Relaxed structures: amorphous Fe85B10P5

A learned potential made each cell by melting and quenching, and DFT then relaxed it at 0 K.

A cell of the glass, with its volume free (B11Fe88P5), relaxed in r2SCAN:
104
Lattice="10.5472 0 0 0 10.5472 0 0 0 10.5472" pbc="T T T"
B 9.317 3.959 0.012
Fe 0.875 4.155 0.229
Fe 9.633 0.139 0.252
Fe 7.81 2.336 0.32
Fe 3.566 2.695 0.276
Fe 5.737 6.545 0.601
Fe 1.044 1.59 0.687
Fe 7.537 4.723 0.715
Fe 3.863 8.123 0.862
P 5.649 3.549 1.031
Fe 3.527 5.084 1.026
Fe 1.287 9.185 1.114
Fe 6.58 8.96 1.394
Fe 2.965 0.688 1.492
Fe 5.679 1.294 1.537
Fe 8.079 6.874 1.464
Fe 0.058 6.994 1.57
B 1.483 5.405 1.837
Fe 9.656 2.487 1.872
Fe 9.248 8.94 1.927
Fe 8.013 0.579 2.012
Fe 9.791 4.853 1.998
P 4.633 9.897 2.011
B 4.349 6.616 2.175
Fe 1.668 3.382 2.374
Fe 2.346 7.187 2.403
Fe 5.723 5.236 2.735
Fe 4.224 3.006 2.792
Fe 0.06 0.28 2.912
Fe 7.263 3.315 2.894
B 7.917 5.368 2.851
Fe 2.525 9.448 3.235
P 2.133 1.387 3.491
Fe 3.352 5.341 3.504
Fe 6.916 7.482 3.481
Fe 4.575 8.167 3.484
Fe 0.489 8.299 3.645
Fe 6.411 10.254 3.565
Fe 4.118 0.536 3.855
Fe 0.97 5.52 3.907
Fe 9.205 6.783 3.905
Fe 8.595 1.596 4.103
Fe 8.588 9.462 4.119
Fe 5.902 2.001 4.383
Fe 9.321 4.223 4.379
Fe 0.357 2.452 4.46
Fe 2.72 3.308 4.774
Fe 7.135 5.328 4.772
Fe 5.025 4.091 5.068
Fe 5.057 6.598 5.122
Fe 2.367 7.452 5.183
Fe 1.729 10.369 5.283
B 5.341 0.167 5.43
Fe 6.26 8.931 5.527
B 2.944 5.325 5.584
Fe 7.591 3.197 5.838
Fe 10.36 8.846 5.815
Fe 3.857 9.263 5.779
Fe 9.822 0.7 5.933
Fe 7.203 0.754 5.951
Fe 0.119 6.471 5.971
Fe 3.96 1.559 6.076
Fe 7.697 7.181 6.141
Fe 0.999 4.235 6.234
P 8.366 9.459 6.35
Fe 1.635 1.862 6.671
Fe 8.716 5.17 6.816
B 3.817 6.291 6.795
Fe 9.748 2.894 6.974
Fe 5.99 5.219 7.127
B 0.788 10.42 7.149
Fe 3.51 4.131 7.218
Fe 5.836 2.739 7.275
Fe 5.336 7.701 7.324
B 3.299 7.898 7.469
Fe 1.317 8.482 7.452
Fe 5.5 0.106 7.73
Fe 1.92 6.178 7.701
Fe 2.954 10.418 7.817
B 10.494 1.22 7.914
Fe 9.483 7.293 7.964
Fe 7.24 8.943 8.074
Fe 8.072 1.344 8.165
Fe 3.817 2.09 8.45
Fe 9.559 9.838 8.356
Fe 10.494 4.77 8.533
Fe 7.867 3.863 8.736
Fe 1.493 2.594 8.864
Fe 7.104 6.437 8.938
Fe 4.136 6.414 9.022
Fe 1.052 0.03 9.293
Fe 5.29 4.341 9.404
P 2.794 4.483 9.383
Fe 2.767 8.56 9.391
Fe 5.912 1.99 9.598
Fe 9.846 2.248 9.602
Fe 5.605 8.48 9.64
Fe 0.245 8.197 9.753
B 2.648 1.064 9.926
Fe 4.442 0.03 10.121
Fe 9.355 6.039 10.147
Fe 8.344 8.342 10.13
Fe 7.157 10.507 10.092
Fe 1.858 6.477 10.45

A cell of the glass, with its volume free (B9Fe83P5), relaxed in r2SCAN:
97
Lattice="10.3442 0 0 0 10.3442 0 0 0 10.3442" pbc="T T T"
P 2.48 3.634 0.293
B 10.091 9.918 0.318
Fe 5.001 4.125 0.637
Fe 9.117 5.36 0.628
Fe 7.57 7.364 0.619
Fe 10.174 7.794 0.621
P 7.191 0.885 0.721
Fe 2.414 7.496 0.716
Fe 7.739 3.232 0.776
Fe 4.982 6.915 0.773
Fe 6.006 9.199 0.785
Fe 2.558 1.368 0.987
Fe 4.956 1.409 0.977
Fe 0.075 1.267 1.443
Fe 3.009 5.385 1.626
B 9.577 3.15 1.726
Fe 6.85 5.435 1.754
Fe 3.739 9.388 1.764
Fe 8.519 9.351 2.041
Fe 1.173 3.587 2.099
Fe 1.114 9.348 2.1
Fe 0.772 6.145 2.397
Fe 3.615 3.157 2.549
Fe 8.76 6.867 2.688
Fe 6.292 0.152 2.821
Fe 8.132 1.747 2.813
Fe 6.155 3.261 2.82
Fe 8.645 4.448 2.934
Fe 4.884 5.553 3.022
Fe 6.404 7.776 2.993
Fe 2.912 7.373 3.172
Fe 4.142 0.91 3.292
Fe 1.82 1.148 3.279
Fe 9.821 0.191 3.673
B 2.76 9.513 3.698
Fe 10.076 2.875 3.897
Fe 0.254 8.031 3.928
B 1.78 3.004 4.057
Fe 2.839 4.777 4.176
B 7.802 3.205 4.279
Fe 7.097 5.575 4.422
Fe 4.669 8.817 4.352
B 1.312 9.932 4.592
B 5.384 0.271 4.772
Fe 7.456 9.915 4.819
Fe 5.283 4.001 4.941
Fe 9.667 5.676 4.862
P 1.487 6.342 4.908
Fe 8.397 7.754 4.927
Fe 6.432 1.907 5.077
Fe 3.453 2.499 5.072
Fe 4.244 6.478 5.24
Fe 8.802 1.589 5.441
Fe 0.927 1.462 5.534
Fe 2.238 8.317 5.501
Fe 3.39 0.164 5.641
Fe 10.041 9.515 5.833
Fe 1.18 4.022 5.851
Fe 6.228 7.719 5.977
Fe 8.575 3.902 6.055
B 5.908 5.64 6.103
Fe 10.311 7.381 6.689
Fe 5.768 10.004 6.654
Fe 3.84 4.226 6.911
Fe 2.47 6.151 7.02
Fe 7.856 6.162 7.014
Fe 5.048 2.033 7.099
Fe 2.451 2.039 7.206
Fe 6.477 4.038 7.237
Fe 4.026 8.289 7.15
Fe 8.069 8.921 7.256
Fe 1.681 9.819 7.315
P 9.745 0.663 7.411
Fe 7.539 1.66 7.472
Fe 10.194 2.814 7.523
Fe 10.247 5.238 7.761
Fe 5.077 6.179 7.813
P 3.746 0.252 8.066
Fe 1.855 4.024 8.433
Fe 8.397 3.954 8.717
B 5.045 4.204 8.738
Fe 1.529 7.517 8.715
Fe 10.159 9.216 8.69
Fe 6.351 7.941 8.777
Fe 5.93 0.172 9.01
Fe 8.978 6.994 8.965
Fe 1.085 1.333 9.082
Fe 3.783 2.528 9.202
Fe 6.311 2.618 9.378
Fe 3.504 5.615 9.455
Fe 8.938 1.346 9.581
Fe 6.679 5.399 9.602
Fe 4.024 8.781 9.596
Fe 8.132 9.392 9.856
Fe 0.036 3.362 10.122
Fe 1.071 5.591 10.225
Fe 1.808 9.648 10.157

A cell of the glass, with its volume free (B11Fe87P5), relaxed in r2SCAN:
103
Lattice="10.5138 0 0 0 10.5138 0 0 0 10.5138" pbc="T T T"
Fe 5.507 2.013 0.171
Fe 8.729 8.463 0.154
Fe 1.643 6.778 0.291
Fe 4.422 7.585 0.325
Fe 7.894 0.511 0.422
Fe 3.644 0.56 0.553
Fe 9.598 2.439 0.593
Fe 1.354 1.438 0.693
Fe 3.341 5.173 0.682
Fe 1.822 9.27 1.016
Fe 9.979 4.937 1.235
Fe 6.439 8.486 1.434
B 0.762 3.195 1.732
Fe 7.535 4.364 1.666
Fe 2.926 2.971 1.826
Fe 8.118 6.741 1.813
Fe 0.023 7.266 1.884
Fe 5.677 0.531 2.112
Fe 5.275 3.535 2.067
Fe 5.4 6.205 2.075
Fe 7.605 2.013 2.245
Fe 4.173 9.148 2.185
Fe 2.725 7.153 2.392
Fe 8.388 9.485 2.449
Fe 10.15 0.838 2.548
B 3.657 4.915 2.731
Fe 1.407 4.941 2.814
Fe 2.656 0.573 2.897
Fe 9.613 3.323 2.978
Fe 0.562 9.163 3.167
B 6.279 9.295 3.317
B 7.155 5.537 3.35
B 9.374 7.811 3.536
Fe 9.229 5.645 3.573
Fe 1.19 2.508 3.779
Fe 7.28 7.518 3.892
Fe 7.245 0.563 4.126
Fe 5.317 2.153 4.111
Fe 7.5 3.581 4.13
Fe 5.347 4.997 4.144
Fe 4.866 7.813 4.103
Fe 3.298 3.486 4.33
Fe 0.852 6.892 4.318
Fe 4.808 10.279 4.299
Fe 3.183 6.077 4.425
Fe 2.631 8.903 4.496
Fe 9.211 9.698 4.776
Fe 0.898 0.294 4.852
Fe 9.284 1.805 4.884
Fe 3.176 1.067 5.277
Fe 9.906 4.246 5.406
B 7.07 2.126 5.47
Fe 7.487 5.506 5.582
Fe 9.083 7.337 5.61
Fe 6.747 9.099 5.576
B 3.911 4.841 5.906
Fe 1.843 4.648 6.043
Fe 5.662 3.719 6.095
Fe 0.625 8.648 6.101
Fe 1.189 2.262 6.243
Fe 5.279 6.515 6.162
Fe 5.572 1.031 6.422
Fe 4.251 9.184 6.358
P 0.303 6.258 6.501
Fe 2.77 7.161 6.598
Fe 8.026 0.636 6.667
B 8.674 9.105 6.724
B 9.746 2.094 6.905
Fe 3.485 2.79 6.875
Fe 7.942 3.232 6.996
Fe 2.223 10.273 7.089
Fe 10.284 0.036 7.268
Fe 7.394 7.412 7.367
Fe 8.944 5.586 7.663
Fe 10.461 3.776 7.815
Fe 6.033 9.491 7.829
Fe 3.804 4.887 8.02
Fe 6.53 5.089 7.975
B 1.975 3.723 8.089
Fe 9.721 7.971 8.149
Fe 5.44 3.006 8.396
Fe 1.249 5.73 8.387
Fe 4.233 0.848 8.531
Fe 5.179 7.003 8.487
Fe 6.8 1.177 8.719
Fe 1.176 1.848 8.682
Fe 1.395 8.402 8.722
Fe 8.24 9.761 8.723
Fe 9.159 1.686 8.864
Fe 3.728 8.988 8.92
P 3.071 6.776 9.094
P 2.096 10.499 9.459
P 9.287 4.275 9.613
P 6.725 8.115 9.635
Fe 3.348 2.992 9.714
Fe 9.952 6.444 9.915
Fe 7.393 3.214 10.01
Fe 7.542 6 10.05
Fe 10.31 10.311 10.101
Fe 5.676 10.014 10.246
Fe 1.225 4.058 10.294
Fe 5.459 4.714 10.305
B 0.208 8.271 10.482

A cell of the glass, with its volume free (B9Fe83P5), relaxed in r2SCAN:
97
Lattice="10.3451 0 0 0 10.3451 0 0 0 10.3451" pbc="T T T"
Fe 3.64 8.508 0.049
Fe 6.186 8.465 0.007
Fe 5.382 0.509 0.135
B 2.373 1.894 0.126
B 7.548 10.01 0.22
Fe 5.759 3.057 0.296
Fe 6.632 5.53 0.623
Fe 0.012 7.111 0.716
Fe 4.118 5.114 0.846
P 9.998 3.822 1.2
Fe 2.902 0.181 1.338
Fe 8.456 8.405 1.338
Fe 8.971 0.836 1.409
B 6.706 1.571 1.534
Fe 7.82 3.374 1.527
B 4.782 9.428 1.497
Fe 1.035 2.074 1.683
Fe 3.426 2.808 1.742
Fe 1.654 4.807 1.664
Fe 5.142 7.319 1.896
Fe 2.326 7.397 1.867
Fe 0.59 9.637 1.889
Fe 8.751 5.751 2.043
Fe 6.713 9.815 2.109
Fe 4.978 0.931 2.775
Fe 5.702 3.303 2.762
Fe 6.323 5.562 3.089
Fe 10.098 7.535 3.123
Fe 3.821 9.021 3.246
Fe 3.717 5.168 3.291
Fe 7.638 1.555 3.418
Fe 7.358 7.666 3.415
Fe 9.923 3.544 3.474
Fe 8.887 9.741 3.487
Fe 2.561 0.849 3.606
Fe 0.155 1.176 3.66
Fe 1.979 3.228 3.805
Fe 1.14 5.601 3.756
Fe 7.637 3.901 4.133
P 4.131 2.614 4.216
P 2.584 7.268 4.2
Fe 1.039 9.166 4.326
Fe 6.469 9.896 4.435
Fe 4.916 7.179 4.478
Fe 9.22 5.785 4.596
Fe 8.906 8.113 5.234
B 9.959 10.341 5.332
Fe 4.431 0.316 5.385
Fe 9.033 1.983 5.425
Fe 6.174 2.068 5.412
B 9.291 3.993 5.532
Fe 5.262 4.584 5.463
Fe 7.044 6.29 5.501
Fe 1.378 1.03 5.833
Fe 0.934 3.927 5.758
Fe 2.927 5.495 5.759
Fe 0.831 6.798 5.922
Fe 3.009 8.72 5.958
Fe 8.13 10.196 6.143
Fe 6.316 8.447 6.29
Fe 3.45 3.048 6.479
Fe 7.545 3.982 6.495
B 6.177 0.177 6.585
Fe 0.219 8.93 6.723
Fe 4.719 6.884 6.86
P 3.169 0.632 7.163
Fe 9.219 5.629 7.219
Fe 7.564 1.809 7.514
Fe 8.365 7.882 7.513
Fe 9.787 3.276 7.578
Fe 9.869 0.692 7.658
Fe 5.639 3.449 7.798
Fe 1.316 5.087 7.846
Fe 6.539 5.769 7.894
Fe 5.22 1.243 7.992
Fe 2.593 7.352 7.955
Fe 1.618 2.162 8.108
Fe 3.768 5.014 8.095
Fe 4.617 9.171 8.094
Fe 1.742 9.627 8.23
B 6.321 7.815 8.317
Fe 7.139 9.787 8.477
Fe 0.196 7.323 8.577
Fe 7.705 4.04 9.083
Fe 3.33 0.564 9.387
Fe 3.798 2.964 9.368
B 5.397 4.701 9.446
Fe 4.838 6.758 9.397
Fe 9.404 9.418 9.597
Fe 9.822 5.142 9.707
Fe 8.088 6.925 9.65
Fe 7.459 1.562 9.831
Fe 9.597 2.397 9.772
Fe 1.422 3.641 9.946
Fe 2.106 6.181 9.997
Fe 0.825 0.658 10.074
P 1.385 8.672 10.226
